Relaxed structures from a DFT study of CH3C(CH)CHC(CH2)CH2 adsorbed on Ru(10-15)

They can include metastable forms and reference structures, such as a clean host or a free molecule. Learned potentials proposed many of the starting structures, and made any amorphous part.

A slab (C7H9Ru80), relaxed in rev-vdW-DF2 with the first 40 atoms held:
96
Lattice="12.5651 0 0 -1.1695 10.7792 0 0 0 25" pbc="T T F"
Ru 6.883 0.747 6
Ru 6.591 3.442 6
Ru 6.299 6.136 6
Ru 6.006 8.831 6
Ru 0.308 0.034 6.134
Ru 0.016 2.728 6.134
Ru -0.276 5.423 6.134
Ru -0.569 8.118 6.134
Ru 4.544 1.856 6.803
Ru 4.252 4.551 6.803
Ru 3.96 7.246 6.803
Ru 3.667 9.941 6.803
Ru 10.535 1.143 6.937
Ru 10.242 3.838 6.937
Ru 9.95 6.533 6.937
Ru 9.657 9.227 6.937
Ru 2.498 0.271 7.607
Ru 2.205 2.966 7.607
Ru 1.913 5.661 7.607
Ru 1.621 8.355 7.607
Ru 8.196 2.252 7.741
Ru 7.903 4.947 7.741
Ru 7.611 7.642 7.741
Ru 7.318 10.337 7.741
Ru 0.159 1.381 8.411
Ru -0.134 4.075 8.411
Ru -0.426 6.77 8.411
Ru -0.718 9.465 8.411
Ru 6.149 0.667 8.544
Ru 5.857 3.362 8.544
Ru 5.564 6.057 8.544
Ru 5.272 8.752 8.544
Ru 10.385 2.49 9.214
Ru 10.092 5.185 9.214
Ru 9.8 7.88 9.214
Ru 9.508 10.574 9.214
Ru 3.81 1.777 9.348
Ru 3.518 4.471 9.348
Ru 3.225 7.166 9.348
Ru 2.933 9.861 9.348
Ru 8.367 0.895 10.027
Ru 8.054 3.599 10.007
Ru 7.757 6.291 10.001
Ru 7.47 8.996 10.003
Ru 1.767 0.191 10.129
Ru 1.475 2.889 10.11
Ru 1.183 5.582 10.118
Ru 0.885 8.281 10.132
Ru 6.005 2.018 10.806
Ru 5.717 4.71 10.794
Ru 5.412 7.395 10.8
Ru 5.121 10.096 10.796
Ru 11.965 1.305 10.931
Ru 11.67 3.99 10.948
Ru 11.385 6.69 10.933
Ru 11.092 9.39 10.918
Ru 3.924 0.425 11.645
Ru 3.636 3.12 11.632
Ru 3.339 5.818 11.643
Ru 3.051 8.505 11.633
Ru 9.637 2.423 11.72
Ru 9.331 5.104 11.736
Ru 9.051 7.77 11.703
Ru 8.715 10.492 11.846
Ru 1.616 1.583 12.313
Ru 1.264 4.223 12.328
Ru 1.014 6.889 12.323
Ru 0.731 9.61 12.355
Ru 7.528 0.843 12.477
Ru 7.254 3.523 12.476
Ru 6.961 6.197 12.47
Ru 6.686 8.889 12.492
Ru 11.914 2.65 13.099
Ru 11.596 5.343 13.092
Ru 11.247 8.033 13.138
Ru 12.229 0.009 13.169
Ru 5.298 1.939 13.236
Ru 5.019 4.636 13.227
Ru 4.717 7.322 13.232
Ru 4.397 10.026 13.229
C 8.091 10.131 13.956
H 7.517 9.186 14.267
H 8.702 0.206 14.402
C -0.341 9.546 14.383
C 9.447 10.054 14.56
H 0.737 9.646 14.659
C 10.034 8.749 14.918
C 11.217 0.503 15.029
H 10.564 1.387 15.029
C 11.441 8.669 15.213
H 9.356 7.976 15.299
H 11.91 0.456 15.871
H 0.485 7.504 16.059
C -0.555 7.784 16.284
H 11.416 6.863 16.39
H -0.572 8.303 17.258

A slab (C7H9Ru80), relaxed in rev-vdW-DF2 with the first 40 atoms held:
96
Lattice="12.5651 0 0 -1.1695 10.7792 0 0 0 25" pbc="T T F"
Ru 6.883 0.747 6
Ru 6.591 3.442 6
Ru 6.299 6.136 6
Ru 6.006 8.831 6
Ru 0.308 0.034 6.134
Ru 0.016 2.728 6.134
Ru -0.276 5.423 6.134
Ru -0.569 8.118 6.134
Ru 4.544 1.856 6.803
Ru 4.252 4.551 6.803
Ru 3.96 7.246 6.803
Ru 3.667 9.941 6.803
Ru 10.535 1.143 6.937
Ru 10.242 3.838 6.937
Ru 9.95 6.533 6.937
Ru 9.657 9.227 6.937
Ru 2.498 0.271 7.607
Ru 2.205 2.966 7.607
Ru 1.913 5.661 7.607
Ru 1.621 8.355 7.607
Ru 8.196 2.252 7.741
Ru 7.903 4.947 7.741
Ru 7.611 7.642 7.741
Ru 7.318 10.337 7.741
Ru 0.159 1.381 8.411
Ru -0.134 4.075 8.411
Ru -0.426 6.77 8.411
Ru -0.718 9.465 8.411
Ru 6.149 0.667 8.544
Ru 5.857 3.362 8.544
Ru 5.564 6.057 8.544
Ru 5.272 8.752 8.544
Ru 10.385 2.49 9.214
Ru 10.092 5.185 9.214
Ru 9.8 7.88 9.214
Ru 9.508 10.574 9.214
Ru 3.81 1.777 9.348
Ru 3.518 4.471 9.348
Ru 3.225 7.166 9.348
Ru 2.933 9.861 9.348
Ru 8.341 0.903 10.014
Ru 8.054 3.603 10.014
Ru 7.762 6.298 10.016
Ru 7.474 8.993 10.023
Ru 1.764 0.188 10.123
Ru 1.474 2.885 10.122
Ru 1.183 5.578 10.118
Ru 0.882 8.269 10.107
Ru 6.001 2.016 10.794
Ru 5.711 4.71 10.79
Ru 5.415 7.404 10.793
Ru 5.114 10.097 10.798
Ru 11.949 1.317 10.902
Ru 11.669 3.996 10.939
Ru 11.374 6.678 10.923
Ru 11.091 9.373 10.93
Ru 3.933 0.429 11.594
Ru 3.342 5.814 11.647
Ru 3.046 8.507 11.593
Ru 9.629 2.409 11.74
Ru 3.626 3.111 11.65
Ru 9.346 5.107 11.735
Ru 9.057 7.803 11.746
Ru 8.745 10.496 11.748
Ru 1.554 1.545 12.317
Ru 1.271 4.235 12.332
Ru 0.993 6.898 12.311
Ru 0.755 9.63 12.343
Ru 7.561 0.833 12.472
Ru 7.236 3.504 12.479
Ru 6.944 6.217 12.479
Ru 6.676 8.893 12.479
Ru 11.883 2.639 13.08
Ru 11.593 5.36 13.082
Ru 10.958 10.692 13.134
Ru 5.024 4.633 13.219
Ru 4.718 7.311 13.245
Ru 11.386 8.073 13.158
Ru 5.305 1.953 13.252
Ru 4.361 10.011 13.318
H 2.226 0.268 14.463
C 1.373 9.988 14.464
C 11.506 9.55 14.742
C 2.802 9.899 14.833
H 3.07 7.734 14.852
C 4.732 0.355 15.038
C 3.61 8.693 14.963
C 0.291 9.153 14.995
H 4.118 1.284 15.074
H 10.752 9.292 15.507
H 1.144 7.239 15.612
H 5.52 0.345 15.799
H 4.355 8.686 15.768
C 0.589 8.091 16.03
H -0.344 7.696 16.452
H 1.203 8.519 16.842

A slab (C7H9Ru80), relaxed in rev-vdW-DF2 with the first 40 atoms held:
96
Lattice="12.5651 0 0 -1.1695 10.7792 0 0 0 25" pbc="T T F"
Ru 6.883 0.747 6
Ru 6.591 3.442 6
Ru 6.299 6.136 6
Ru 6.006 8.831 6
Ru 0.308 0.034 6.134
Ru 0.016 2.728 6.134
Ru -0.276 5.423 6.134
Ru -0.569 8.118 6.134
Ru 4.544 1.856 6.803
Ru 4.252 4.551 6.803
Ru 3.96 7.246 6.803
Ru 3.667 9.941 6.803
Ru 10.535 1.143 6.937
Ru 10.242 3.838 6.937
Ru 9.95 6.533 6.937
Ru 9.657 9.227 6.937
Ru 2.498 0.271 7.607
Ru 2.205 2.966 7.607
Ru 1.913 5.661 7.607
Ru 1.621 8.355 7.607
Ru 8.196 2.252 7.741
Ru 7.903 4.947 7.741
Ru 7.611 7.642 7.741
Ru 7.318 10.337 7.741
Ru 0.159 1.381 8.411
Ru -0.134 4.075 8.411
Ru -0.426 6.77 8.411
Ru -0.718 9.465 8.411
Ru 6.149 0.667 8.544
Ru 5.857 3.362 8.544
Ru 5.564 6.057 8.544
Ru 5.272 8.752 8.544
Ru 10.385 2.49 9.214
Ru 10.092 5.185 9.214
Ru 9.8 7.88 9.214
Ru 9.508 10.574 9.214
Ru 3.81 1.777 9.348
Ru 3.518 4.471 9.348
Ru 3.225 7.166 9.348
Ru 2.933 9.861 9.348
Ru 8.371 0.909 10.036
Ru 8.06 3.586 10.018
Ru 7.753 6.296 10.003
Ru 7.477 9 10.018
Ru 1.76 0.19 10.114
Ru 1.469 2.884 10.119
Ru 1.18 5.576 10.117
Ru 0.89 8.273 10.113
Ru 5.999 2.021 10.803
Ru 5.708 4.711 10.804
Ru 5.411 7.4 10.806
Ru 5.116 10.1 10.801
Ru 11.669 4.008 10.944
Ru 11.38 6.695 10.94
Ru 11.092 9.377 10.947
Ru 11.973 1.303 10.957
Ru 3.918 0.418 11.639
Ru 3.628 3.127 11.643
Ru 3.341 5.819 11.637
Ru 3.051 8.507 11.629
Ru 9.323 5.133 11.698
Ru 9.048 7.777 11.703
Ru 9.598 2.427 11.834
Ru 8.707 10.482 11.817
Ru 1.609 1.527 12.334
Ru 1.271 4.22 12.34
Ru 0.974 6.925 12.329
Ru 0.726 9.61 12.324
Ru 7.519 0.819 12.49
Ru 7.223 3.537 12.483
Ru 6.952 6.206 12.473
Ru 6.668 8.892 12.491
Ru 11.937 2.676 13.139
Ru 11.617 5.389 13.095
Ru 11.324 8.049 13.131
Ru 11.074 10.721 13.126
Ru 5.278 1.939 13.233
Ru 5.003 4.64 13.237
Ru 4.71 7.324 13.237
Ru 4.38 10.016 13.236
C 9.874 2.915 13.839
C 8.045 10.399 13.929
H 9.445 3.885 14.15
H 8.586 0.466 14.326
H 7.574 9.448 14.319
C 9.411 10.5 14.506
H 9.619 8.357 14.71
C 10.207 9.298 14.761
C 11.171 0.971 14.944
C 10.64 2.321 14.894
H 10.864 9.342 15.638
H 11.926 0.843 15.728
H 10.732 4.216 15.958
C 10.888 3.144 16.146
H 11.916 3.005 16.515
H 10.199 2.828 16.948

A slab (C7H9Ru80), relaxed in rev-vdW-DF2 with the first 40 atoms held:
96
Lattice="12.5651 0 0 -1.1695 10.7792 0 0 0 25" pbc="T T F"
Ru 6.883 0.747 6
Ru 6.591 3.442 6
Ru 6.299 6.136 6
Ru 6.006 8.831 6
Ru 0.308 0.034 6.134
Ru 0.016 2.728 6.134
Ru -0.276 5.423 6.134
Ru -0.569 8.118 6.134
Ru 4.544 1.856 6.803
Ru 4.252 4.551 6.803
Ru 3.96 7.246 6.803
Ru 3.667 9.941 6.803
Ru 10.535 1.143 6.937
Ru 10.242 3.838 6.937
Ru 9.95 6.533 6.937
Ru 9.657 9.227 6.937
Ru 2.498 0.271 7.607
Ru 2.205 2.966 7.607
Ru 1.913 5.661 7.607
Ru 1.621 8.355 7.607
Ru 8.196 2.252 7.741
Ru 7.903 4.947 7.741
Ru 7.611 7.642 7.741
Ru 7.318 10.337 7.741
Ru 0.159 1.381 8.411
Ru -0.134 4.075 8.411
Ru -0.426 6.77 8.411
Ru -0.718 9.465 8.411
Ru 6.149 0.667 8.544
Ru 5.857 3.362 8.544
Ru 5.564 6.057 8.544
Ru 5.272 8.752 8.544
Ru 10.385 2.49 9.214
Ru 10.092 5.185 9.214
Ru 9.8 7.88 9.214
Ru 9.508 10.574 9.214
Ru 3.81 1.777 9.348
Ru 3.518 4.471 9.348
Ru 3.225 7.166 9.348
Ru 2.933 9.861 9.348
Ru 8.33 0.905 9.989
Ru 8.048 3.603 10.004
Ru 7.765 6.295 10.009
Ru 7.465 8.985 10.001
Ru 1.767 0.196 10.134
Ru 1.476 2.886 10.133
Ru 1.19 5.579 10.116
Ru 0.893 8.279 10.117
Ru 6.007 2.007 10.8
Ru 5.712 4.715 10.798
Ru 5.423 7.401 10.797
Ru 5.131 10.11 10.801
Ru 11.97 1.313 10.927
Ru 11.678 4.003 10.915
Ru 11.378 6.685 10.938
Ru 11.099 9.378 10.925
Ru 3.934 0.423 11.638
Ru 3.339 5.814 11.642
Ru 9.639 2.426 11.688
Ru 3.631 3.117 11.658
Ru 9.341 5.099 11.727
Ru 9.044 7.8 11.738
Ru 3.051 8.512 11.653
Ru 8.757 10.479 11.695
Ru 1.287 4.259 12.32
Ru 0.98 6.918 12.323
Ru 0.717 9.584 12.326
Ru 1.599 1.518 12.361
Ru 7.653 0.83 12.526
Ru 7.242 3.534 12.466
Ru 6.974 6.209 12.477
Ru 6.664 8.882 12.466
Ru 11.592 5.351 13.089
Ru 11.311 8.018 13.084
Ru 10.947 10.682 13.136
Ru 5.311 1.947 13.23
Ru 11.846 2.684 13.169
Ru 5.024 4.63 13.228
Ru 4.731 7.332 13.227
Ru 4.434 10.017 13.232
C 0.453 1.489 14.369
C 8.677 0.87 14.539
H 1.544 1.694 14.561
C 10.076 1.236 14.745
H 9.651 3.341 14.77
C 10.476 2.626 14.856
H 7.3 10.627 14.885
H 8.002 1.602 15.006
C 11.047 0.202 15.051
C 12.461 0.465 15.21
H 9.484 10.049 15.469
H 11.146 2.839 15.698
H 0.606 10.394 15.853
C -0.441 10.455 16.183
H -0.829 9.432 16.298
H 0.704 0.155 17.176

A slab (C7H9Ru80), relaxed in rev-vdW-DF2 with the first 40 atoms held:
96
Lattice="12.5651 0 0 -1.1695 10.7792 0 0 0 25" pbc="T T F"
Ru 6.883 0.747 6
Ru 6.591 3.442 6
Ru 6.299 6.136 6
Ru 6.006 8.831 6
Ru 0.308 0.034 6.134
Ru 0.016 2.728 6.134
Ru -0.276 5.423 6.134
Ru -0.569 8.118 6.134
Ru 4.544 1.856 6.803
Ru 4.252 4.551 6.803
Ru 3.96 7.246 6.803
Ru 3.667 9.941 6.803
Ru 10.535 1.143 6.937
Ru 10.242 3.838 6.937
Ru 9.95 6.533 6.937
Ru 9.657 9.227 6.937
Ru 2.498 0.271 7.607
Ru 2.205 2.966 7.607
Ru 1.913 5.661 7.607
Ru 1.621 8.355 7.607
Ru 8.196 2.252 7.741
Ru 7.903 4.947 7.741
Ru 7.611 7.642 7.741
Ru 7.318 10.337 7.741
Ru 0.159 1.381 8.411
Ru -0.134 4.075 8.411
Ru -0.426 6.77 8.411
Ru -0.718 9.465 8.411
Ru 6.149 0.667 8.544
Ru 5.857 3.362 8.544
Ru 5.564 6.057 8.544
Ru 5.272 8.752 8.544
Ru 10.385 2.49 9.214
Ru 10.092 5.185 9.214
Ru 9.8 7.88 9.214
Ru 9.508 10.574 9.214
Ru 3.81 1.777 9.348
Ru 3.518 4.471 9.348
Ru 3.225 7.166 9.348
Ru 2.933 9.861 9.348
Ru 8.337 0.905 10.02
Ru 8.054 3.6 10.008
Ru 7.763 6.294 10.009
Ru 7.468 8.991 10.008
Ru 1.76 0.189 10.109
Ru 1.477 2.89 10.113
Ru 1.188 5.582 10.114
Ru 0.894 8.271 10.11
Ru 5.987 2.022 10.793
Ru 5.714 4.71 10.792
Ru 5.418 7.406 10.793
Ru 5.105 10.097 10.814
Ru 11.969 1.301 10.931
Ru 11.681 3.998 10.929
Ru 11.386 6.688 10.932
Ru 11.093 9.382 10.928
Ru 3.901 0.431 11.591
Ru 3.622 3.114 11.646
Ru 9.635 2.409 11.722
Ru 9.339 5.1 11.744
Ru 3.345 5.817 11.664
Ru 9.043 7.796 11.745
Ru 3.036 8.53 11.664
Ru 8.758 10.49 11.72
Ru 1.559 1.538 12.317
Ru 1.286 4.234 12.327
Ru 0.996 6.921 12.327
Ru 0.681 9.606 12.311
Ru 7.598 0.837 12.507
Ru 7.28 3.56 12.459
Ru 6.972 6.208 12.471
Ru 6.729 8.873 12.451
Ru 11.886 2.656 13.077
Ru 11.596 5.346 13.078
Ru 11.293 8.043 13.078
Ru 11.01 10.738 13.079
Ru 5.03 4.642 13.217
Ru 4.725 7.315 13.22
Ru 5.262 1.974 13.298
Ru 4.388 9.957 13.326
H 3.213 0.116 14.45
C 4.282 0.376 14.444
C 8.387 0.966 14.563
H 9.182 0.228 14.708
H 8.705 2 14.737
C 7.068 0.609 14.983
H 6.371 9.303 15.195
C 5.519 9.996 15.175
C 6.106 1.669 15.308
C 4.707 1.361 15.372
H 2.742 2.125 15.845
H 6.493 2.561 15.81
H 4.805 9.802 15.983
C 3.759 2.114 16.262
H 4.09 3.155 16.404
H 3.721 1.639 17.257
